Relaxed surfaces of TiSi (Cmcm)

Miller indices refer to the conventional cell with roughly a = 3.5 Å, b = 9.2 Å, c = 3.6 Å. A slab's termination, or an adsorbate's site, needn't be the most stable one. Unless it was free, the lattice is the bulk crystal's, which may come from another functional.

A (111) slab (12 Si and 12 Ti atoms), relaxed in r2SCAN:
24
Lattice="4.997 0 0 -1.2324 4.8693 0 0 0 27.6354" pbc="T T F"
Si 0.184 4.648 7.242
Ti 1.298 2.273 7.665
Si 3.738 2.888 7.922
Ti 3.802 0.316 8.077
Si 0.066 1.973 9.804
Ti 0.026 4.54 9.9
Ti 2.505 2.56 10.403
Si 3.645 0.254 10.601
Si 3.887 4.168 12.193
Ti 0.038 1.867 12.369
Ti 1.278 4.779 12.871
Si 2.43 2.478 12.997
Si 3.866 1.523 14.639
Ti 3.786 4.091 14.764
Ti 1.262 2.134 15.267
Si 1.178 4.702 15.443
Si 2.652 3.746 17.034
Ti 3.792 1.441 17.232
Ti 0.041 4.33 17.736
Si 1.234 2.027 17.831
Ti 2.494 3.684 19.558
Si 2.559 1.113 19.714
Ti 0.002 1.727 19.97
Si -0.117 4.222 20.394

A (101) slab (18 Si and 18 Ti atoms), relaxed in r2SCAN:
36
Lattice="5.0229 0 0 0 9.3575 0 0 0 24.7429" pbc="T T F"
Si 4.353 5.441 7.235
Si 1.842 8.596 7.235
Ti 1.908 6.09 7.505
Ti 4.42 7.946 7.505
Si 3.206 0.817 8.371
Si 0.695 3.861 8.371
Ti 0.693 1.277 8.655
Ti 3.204 3.402 8.655
Ti 4.423 6.025 9.845
Ti 1.912 8.012 9.845
Si 1.896 5.407 9.893
Si 4.407 8.629 9.893
Si 0.714 0.784 11.137
Ti 3.222 1.351 11.086
Ti 0.71 3.327 11.086
Si 3.226 3.895 11.137
Si 4.499 5.459 12.371
Ti 1.987 6.024 12.371
Ti 4.499 8.012 12.371
Si 1.987 8.577 12.371
Si 3.261 0.784 13.606
Si 0.749 3.895 13.606
Ti 0.753 1.351 13.657
Ti 3.265 3.327 13.657
Si 2.079 5.407 14.85
Si 4.591 8.629 14.85
Ti 4.575 6.025 14.898
Ti 2.063 8.012 14.898
Ti 3.282 1.277 16.088
Ti 0.771 3.402 16.088
Si 0.769 0.817 16.372
Si 3.28 3.861 16.372
Ti 2.067 6.09 17.238
Ti 4.578 7.946 17.238
Si 4.644 5.441 17.508
Si 2.133 8.596 17.508

A (010) slab (6 Si and 6 Ti atoms), relaxed in r2SCAN:
12
Lattice="3.5095 0 0 0 3.5934 0 0 0 26.7531" pbc="T T F"
Ti 0 0.898 7.546
Si 1.755 2.695 7.688
Si 1.755 0.898 9.467
Ti 0 2.695 10.011
Ti 1.755 0.898 12.031
Si 0 2.695 12.589
Si 0 0.898 14.164
Ti 1.755 2.695 14.722
Ti 0 0.898 16.742
Si 1.755 2.695 17.286
Si 1.755 0.898 19.065
Ti 0 2.695 19.207

A (001) slab (8 Si and 8 Ti atoms), relaxed in r2SCAN:
16
Lattice="3.5095 0 0 -1.7547 4.6788 0 0 0 27.277" pbc="T T F"
Si 0 4.064 7.216
Ti 0 1.375 7.506
Ti 1.755 3.348 9.094
Si 1.755 0.764 9.158
Ti 0 1.335 10.948
Si 0 3.892 10.937
Si 1.755 0.771 12.74
Ti 1.755 3.337 12.741
Ti 0 1.342 14.536
Si 0 3.908 14.537
Si 1.755 0.787 16.34
Ti 1.755 3.343 16.329
Si 0 3.915 18.119
Ti 0 1.331 18.183
Ti 1.755 3.304 19.771
Si 1.755 0.615 20.061
